Relaxed structures: amorphous C73Si15H12 at 2.847 g/cm³

A learned potential made each cell by melting and quenching, and DFT then relaxed it at 0 K.

A cell of the glass, at a fixed density (C82H14Si17), relaxed in r2SCAN+rVV10:
113
Lattice="9.514 0 0 0 9.514 0 0 0 9.514" pbc="T T T"
C 7.916 7.188 0.033
C 2.669 9.42 0.003
C 1.912 1.186 0.085
C 1.151 5.399 0.056
C 6.265 2.131 0.243
C 4.745 3.775 0.193
C 1.321 4.005 0.161
C 5.857 0.728 0.35
C 6.639 7.921 0.408
C 8.321 1.701 0.624
C 7.639 4.185 0.667
C 4.287 5.076 0.678
C 6.951 9.292 0.724
C 5.491 7.236 0.795
H 8.613 4.615 0.881
H 4.997 0.702 1.016
C 5.607 5.742 0.953
C 3.333 8.983 1.134
C 5.629 3.057 1.189
C 1.248 6.198 1.199
C 0.603 7.564 1.177
C 2.048 2.005 1.282
H 3.497 6.95 1.284
C 8.683 7.017 1.325
C 1.677 3.379 1.354
C 4.205 7.768 1.418
H 3.653 5.028 1.548
H 5.025 2.513 1.891
C 6.836 3.887 1.874
C 8.377 1.813 2.002
C 2.66 1.486 2.421
C 6.148 5.151 2.396
C 1.655 5.627 2.434
C 2.891 0.027 2.458
C 1.922 4.208 2.483
C 8.214 6.704 2.534
Si 1.163 8.719 2.604
Si 6.961 9.191 2.622
H 4.47 3.958 2.698
C 7.574 2.864 2.787
C 6.85 6.358 2.97
C 4.454 7.739 3.036
Si 8.974 0.517 3.19
C 6.006 7.675 3.223
C 5.918 1.071 3.272
C 5.149 4.488 3.342
C 3.013 2.326 3.476
C 6.411 2.294 3.548
C 3.673 6.588 3.54
C 2.615 3.645 3.569
C 3.793 9.05 3.615
C 2.175 6.441 3.653
H 0.43 1.91 3.882
C 4.73 0.653 3.989
Si 9.226 6.7 4.034
Si 8.891 2.987 4.138
C 4.261 5.394 4.114
C 1.31 7.633 4.067
C 5.698 3.355 4.331
C 6.62 6.873 4.332
C 3.819 1.729 4.568
C 3.136 4.564 4.657
H 6.486 3.826 4.934
Si 0.373 4.763 4.944
C 2.073 5.572 4.91
C 3.094 8.985 5.145
C 2.758 0.978 5.321
Si 8.116 0.065 5.396
C 4.645 2.763 5.388
Si 5.443 6.104 5.356
Si 5.742 0.221 5.483
C 1.898 8.017 5.466
Si 7.861 7.375 5.692
C 3.516 3.814 5.906
C 2.248 6.568 6.043
C 1.941 1.803 6.129
C 4.32 8.701 6.152
C 2.204 3.181 6.315
Si 8.57 2.42 6.42
C 5.389 1.799 6.455
C 6.32 5.011 6.484
C 4.708 7.296 6.513
C 9.361 4.216 6.687
C 3.508 6.47 6.942
C 0.933 1.284 7.109
C 3.923 4.834 7.079
Si 8.061 5.471 7.063
Si 1.148 8.921 7.118
C 6.743 2.064 7.231
C 1.281 4.013 7.257
C 4.361 1.222 7.444
C 5.366 4.645 7.367
C 3.917 9.457 7.366
Si 7.446 0.302 7.648
Si 6.297 7.531 7.657
Si 1.494 5.962 7.83
H 3.381 4.455 7.941
C 2.825 8.769 8.14
H 3.987 1.868 8.226
C 2.945 7.176 8.22
C 1.339 1.848 8.467
C 6.592 2.808 8.483
C 1.273 3.246 8.508
C 5.781 4.093 8.639
C 7.356 6.142 8.623
H 5.469 0.396 8.902
H 3.597 7.007 9.054
Si 9.376 8.38 9.104
H 3.945 3.101 9.396
C 6.646 5.119 9.43
H 3.721 5.561 9.421
C 8.209 0.335 9.485
C 7.723 2.856 9.47

A cell of the glass, at a fixed density (C78H12Si16), relaxed in r2SCAN+rVV10:
106
Lattice="9.3431 0 0 0 9.3431 0 0 0 9.3431" pbc="T T T"
Si 3.071 1.755 0.235
C 7.09 3.416 0.229
C 5.303 9.205 0.227
C 6.953 5.818 0.318
C 6.142 2.278 0.515
C 6.619 0.713 0.556
C 0.293 1.616 1.112
C 1.81 8.947 1.104
Si 9.305 8.405 1.237
Si 0.402 3.542 1.278
Si 2.817 3.89 1.278
C 1.722 1.104 1.42
C 7.849 3.909 1.449
C 7.724 5.378 1.396
H 2.065 6.562 1.391
C 3.132 6.887 1.417
C 4.514 8.905 1.482
C 5.403 2.552 1.746
C 4.071 2.237 1.769
C 3.073 8.355 1.77
C 7.278 0.521 1.859
C 8.696 0.786 2.045
C 8.34 6.061 2.467
C 8.888 7.305 2.517
C 3.558 6.168 2.724
C 5.161 9.042 2.676
C 7.335 3.474 2.772
C 3.005 4.788 2.84
C 6.496 0.106 2.904
C 2.142 1.422 2.924
C 6.085 2.89 2.892
C 3.482 2.013 3.028
H 5.487 5.164 2.966
H 5.683 6.897 2.964
Si 1.15 4.873 3.346
C 5.021 6.095 3.288
C 2.993 8.44 3.313
C 9.066 0.93 3.551
H 3.554 4.249 3.598
C 8.639 5.241 3.644
Si 0.801 2.539 3.722
C 2.075 0.176 3.809
C 2.764 7.021 3.83
C 0.197 7.678 3.785
C 4.321 8.815 3.792
C 7.836 4.107 3.879
C 5.451 2.858 4.143
C 0.631 9.136 4.06
C 4.146 2.355 4.213
C 1.329 6.67 4.162
C 6.838 0.346 4.274
H 8.737 7.526 4.534
C 8.003 0.933 4.563
H 8.711 5.799 4.559
C 4.76 6.091 4.78
H 7.119 6.815 4.817
C 3.518 6.603 5.023
C 4.653 8.973 5.105
C 7.323 3.955 5.184
C 5.904 0.226 5.341
C 6.114 3.337 5.272
H 2.674 3.168 5.411
Si 2.479 0.715 5.542
C 3.404 2.354 5.499
C 5.549 6.028 5.933
C 6.857 6.672 5.871
C 8.398 1.162 5.955
Si 0.376 9.075 6.039
Si 0.528 2.465 6.052
Si 1.179 6.851 6.081
H 5.648 3.246 6.224
H 3.372 4.525 6.27
C 8.041 4.602 6.319
H 6.756 7.689 6.266
C 2.983 6.645 6.372
C 3.831 9.05 6.4
C 5.991 0.827 6.559
C 7.855 5.898 6.641
C 7.321 1.255 7.047
C 3.845 2.274 6.964
C 9.076 3.819 7.044
C 3.47 5.336 6.978
C 4.576 0.814 7.178
C 3.566 7.764 7.239
C 4.91 5.686 7.275
C 2.49 2.241 7.744
H 6.131 8.423 7.77
Si 1.332 0.822 7.916
C 4.863 3.126 7.858
Si 9.033 6.602 7.876
C 5.429 4.499 8.048
Si 8.11 2.687 8.143
C 4.653 7.011 8.158
Si 0.601 4.633 8.547
C 2.762 7.832 8.494
Si 7.869 0.275 8.575
C 4.561 0.867 8.683
Si 2.806 5.057 8.666
C 5.775 7.889 8.663
C 5.203 2.193 8.77
C 9.253 1.43 8.954
C 6.36 4.632 9.038
C 8.264 7.884 9.038
C 1.975 8.803 8.954
C 3.441 6.748 9.232
C 6.95 7.175 9.232

A cell of the glass, at a fixed density (C80H14Si16), relaxed in r2SCAN+rVV10:
110
Lattice="9.4007 0 0 0 9.4007 0 0 0 9.4007" pbc="T T T"
C 4.169 6.034 0.145
C 0.676 7.963 0.226
C 8.695 7.707 0.281
C 1.176 9.2 0.284
C 3.915 7.446 0.441
C 6.324 8.663 0.497
C 7.789 8.769 0.525
H 3.041 0.518 0.747
C 0.319 0.901 0.78
Si 9.066 4.781 0.854
C 8.319 0.549 1.139
Si 2.134 3.041 1.11
C 4.943 3.825 1.149
C 6.407 3.329 1.213
C 1.476 4.796 1.19
C 6.237 6.13 1.264
Si 4.77 1.337 1.386
C 4.861 5.331 1.356
C 5.892 7.619 1.603
C 1.156 1.602 1.847
C 4.365 7.766 1.828
C 3.859 2.932 1.893
C 7.685 1.461 2.033
H 1.941 0.89 2.13
C 6.324 2.045 2.053
H 0.849 6.704 2.103
Si 7.241 4.796 2.17
C 0.914 5.632 2.289
H 6.424 7.834 2.522
C 4.232 5.548 2.706
C 3.757 6.789 2.75
Si 4.179 9.298 2.907
C 0.456 1.925 3.068
C 8.455 2.036 3.063
H 7.03 8.989 3.365
H 2.862 1.075 3.494
C 3.819 2.92 3.498
H 1.719 4.299 3.602
C 1.172 5.245 3.705
C 2.839 7.193 3.734
Si 5.783 2.349 3.949
C 2.955 8.588 4.112
C 2.767 1.889 4.219
C 1.222 1.954 4.213
H 1.962 9.029 4.221
C 5.347 0.595 4.263
C 7.689 2.531 4.28
Si 3.903 4.584 4.302
C 6.551 9.081 4.339
Si 7.736 4.402 4.38
C 1.982 6.352 4.378
C 0.058 4.951 4.792
C 6.074 7.775 4.96
C 7.631 0.147 5.31
C 7.07 6.808 5.297
C 8.397 7.171 5.334
C 8.263 1.627 5.359
C 0.398 1.819 5.419
C 8.716 8.557 5.413
C 3.744 8.673 5.4
C 4.527 0.581 5.553
C 3.264 1.461 5.622
C 4.861 7.736 5.585
C 5.243 4.938 5.711
C 6.699 5.405 5.652
C 0.028 6.177 5.741
C 1.47 6.642 5.748
Si 0.861 3.581 5.755
C 2.622 4.037 5.855
C 0.489 8.919 5.941
C 5.482 3.401 5.995
C 1.482 7.968 6.408
C 0.81 0.857 6.483
Si 3.864 2.873 6.494
C 2.796 8.69 6.571
C 6.953 0.366 6.676
C 2.327 0.787 6.749
C 5.488 0.623 6.779
Si 2.605 5.537 6.826
C 7.867 1.65 6.874
C 4.462 5.738 6.886
C 4.73 7.223 6.956
C 7.205 5.043 7.101
Si 6.847 3.191 7.323
H 1.169 7.763 7.45
H 7.189 8.99 7.422
Si 8.859 5.724 7.507
H 5.651 7.42 7.526
C 3.597 8.02 7.586
C 9.129 1.128 7.653
Si 0.505 3.775 7.932
H 8.869 0.134 8.01
C 5.11 0.942 8.084
C 2.584 1.347 8.216
C 3.979 1.955 8.187
C 4.899 5.28 8.256
C 6.345 5.485 8.254
C 1.586 2.426 8.758
Si 4.215 3.636 8.899
C 3.361 8.303 8.89
C 0.165 1.887 8.957
Si 2.502 5.19 9.115
C 2.544 0.127 9.242
H 7.044 1.853 9.218
C 7.135 2.938 9.234
C 8.655 3.149 9.198
C 8.353 6.358 9.243
C 6.912 6.033 9.328
H 1.324 7.144 9.326
C 5.492 0.305 9.358

A cell of the glass, at a fixed density (C77H12Si16), relaxed in r2SCAN+rVV10:
105
Lattice="9.3162 0 0 0 9.3162 0 0 0 9.3162" pbc="T T T"
C 0.91 0.957 0.112
C 7.484 2.002 0.097
C 0.318 6.128 0.133
C 8.851 4.771 0.167
C 7.31 7.007 0.218
C 6.558 0.999 0.328
C 2.155 1.81 0.33
C 5.333 5.608 0.44
H 7.682 8.009 0.447
C 2.337 7.401 0.531
H 2.906 1.134 0.722
C 3.322 4.274 0.665
C 8.25 5.997 0.809
C 6.067 6.711 0.875
C 1.367 6.564 1.028
C 4.329 8.653 1.038
C 0.01 3.696 1.138
H 8.554 0.213 1.162
C 4.155 5.271 1.166
C 9.271 1.015 1.291
H 4.499 2.051 1.344
C 8.439 2.36 1.254
Si 1.852 3.348 1.364
C 3.087 8.172 1.454
C 6.35 0.571 1.649
C 5.72 7.411 1.987
C 5.383 8.852 2.015
H 7.834 8.144 2.244
C 8.056 5.936 2.298
C 3.988 5.843 2.483
C 1.217 6.332 2.477
Si 3.835 2.119 2.647
C 7.689 2.396 2.629
C 2.543 8.704 2.639
C 0.611 0.795 2.662
C 6.692 1.325 2.696
H 1.495 1.437 2.676
Si 0.075 4.724 2.829
C 1.125 8.753 2.827
C 7.008 5.023 2.864
C 8.223 7.331 2.853
C 5.16 6.676 3.079
C 0.404 7.518 3.074
C 7.609 3.742 3.313
C 3.393 0.377 3.354
C 4.816 9.14 3.393
C 5.895 5.446 3.462
C 3.644 4.874 3.619
Si 2.652 6.421 3.636
Si 2.33 3.609 3.653
H 7.669 7.392 3.775
C 5.914 0.816 3.868
Si 8.866 1.653 4.029
C 4.892 7.784 4.196
C 4.97 4.642 4.311
Si 5.259 2.597 4.422
C 6.677 0.001 4.709
C 2.955 0.56 4.811
C 7.962 0.39 4.983
Si 0.473 7.086 5.024
C 3.639 7.36 4.991
C 6.116 8.052 5.017
Si 7.808 3.517 5.154
Si 0.478 4.835 5.216
Si 1.415 1.526 5.391
C 3.975 1.504 5.481
H 7.195 5.232 5.526
C 5.057 5.211 5.743
C 6.845 7.172 5.732
C 2.942 8.549 5.687
Si 3.276 3.175 5.855
C 8.645 8.949 5.872
C 3.948 6.219 6.045
C 6.203 3.042 6.062
C 6.425 5.796 6.116
C 8.206 7.601 6.146
C 1.547 8.115 6.253
C 0.616 0.058 6.419
C 4.942 3.89 6.542
C 4.565 0.758 6.557
Si 2.278 5.435 6.588
C 3.802 8.96 6.81
H 4.247 6.705 6.981
C 6.544 2.108 7.133
Si 1.392 3.269 7.267
C 5.639 1.113 7.42
C 1.654 7.118 7.482
C 8.505 7.125 7.495
C 6.725 5.53 7.616
Si 0.129 1.375 7.774
Si 8.25 4.246 7.804
H 6.496 7.636 7.765
H 3.331 1.723 7.858
C 7.649 2.44 8.037
C 4.748 4.096 7.993
C 0.337 6.837 8.119
C 7.21 6.873 8.104
C 3.678 8.431 8.091
C 2.803 2.488 8.422
C 5.609 5.057 8.491
C 2.625 7.601 8.474
C 5.661 0.483 8.678
C 3.693 3.61 8.791
C 4.608 8.93 9.032
H 1.213 9.236 9.287

A cell of the glass, at a fixed density (C82H14Si17), relaxed in r2SCAN+rVV10:
113
Lattice="9.514 0 0 0 9.514 0 0 0 9.514" pbc="T T T"
C 5.262 7.625 0.042
C 4.681 6.373 0.163
H 6.551 2.116 0.495
C 2.381 5.309 0.491
C 0.468 9.117 0.481
Si 2.861 0.545 0.746
C 8.837 3.555 0.818
C 6.483 7.956 0.754
C 6.948 5.417 0.932
Si 4.607 3.522 0.976
C 5.347 5.29 1.024
C 8.64 8.632 0.972
C 1.424 6.301 1.089
Si 1.013 2.828 1.331
C 5.967 2.33 1.384
C 8.129 4.54 1.425
H 0.591 5.783 1.545
C 7.174 6.806 1.533
C 1.372 0.01 1.636
C 7.8 0.004 1.826
C 8.483 7.421 1.915
C 6.365 9.092 1.864
H 6.634 2.969 1.962
Si 2.738 4.17 2.055
C 2.265 7.026 2.116
C 5.703 1.07 2.223
H 8.575 4.956 2.32
Si 4.135 6.427 2.323
C 0.982 1.29 2.474
H 6.639 6.63 2.457
Si 3.845 0.992 2.64
C 1.881 8.428 2.566
C 8.007 0.888 2.78
C 9.001 7.401 3.162
C 5.953 8.464 3.222
C 3.266 8.885 3.318
C 6.686 1.165 3.423
C 9.225 1.339 3.37
C 4.494 7.954 3.401
C 2.108 1.616 3.472
C 2.198 6.34 3.469
C 3.18 5.303 3.562
C 0.759 8.092 3.601
C 8.965 2.696 3.875
H 2.52 3.601 3.885
C 6.558 2.422 4.107
C 7.666 3.204 4.1
C 6.308 0.028 4.296
C 1.845 2.855 4.274
C 0.496 3.45 4.283
C 7.464 4.558 4.329
Si 6.414 6.959 4.303
C 6.142 5.092 4.355
C 8.287 6.788 4.352
C 1.495 7.041 4.369
C 8.586 5.359 4.591
Si 0.273 0.015 4.708
C 5.331 2.832 4.655
C 5.063 4.226 4.693
Si 2.545 0.256 4.807
C 0.287 4.708 4.889
C 4.776 7.587 4.884
H 7.175 9.232 4.92
C 3.681 4.87 4.974
C 5.189 0.426 5.182
C 4.595 1.717 5.22
H 8.568 7.417 5.203
C 4.516 8.809 5.641
C 2.313 2.799 5.728
C 3.306 1.718 5.841
H 8.427 1.235 5.907
C 2.633 4.273 6.045
Si 4.14 6.36 5.987
C 1.163 4.983 6.108
Si 1.357 6.851 6.144
C 3.33 8.728 6.418
Si 9.28 8.384 6.631
C 8.855 1.567 6.862
Si 0.958 2.443 6.946
C 5.695 6.265 6.939
C 2.915 7.386 6.923
H 6.092 8.368 6.94
C 6.429 7.371 7.18
C 7.951 2.659 7.295
C 8.437 3.995 7.328
C 0.423 4.173 7.256
C 6.249 5.034 7.347
Si 3.127 0.674 7.463
C 5.301 4.024 7.518
C 7.659 5.114 7.548
C 6.741 2.089 7.701
C 5.499 2.681 7.75
C 8.926 0.38 7.84
Si 3.536 4.404 7.848
Si 8.059 6.969 7.964
H 0.692 4.626 8.216
C 6.602 0.782 8.271
C 4.476 1.801 8.326
C 1.513 1.435 8.365
C 2.716 7.393 8.465
C 7.661 9.5 8.492
C 5.266 0.554 8.734
C 0.499 0.484 8.785
C 3.505 2.844 9.03
C 3.369 6.041 9.032
C 3.248 8.8 8.97
C 4.682 8.824 9.013
Si 0.928 7.345 9.136
H 1.799 4.587 9.418
H 7.086 5.411 9.364
C 7.662 8.337 9.359
C 2.234 2.13 9.506
H 8.404 3.088 9.454
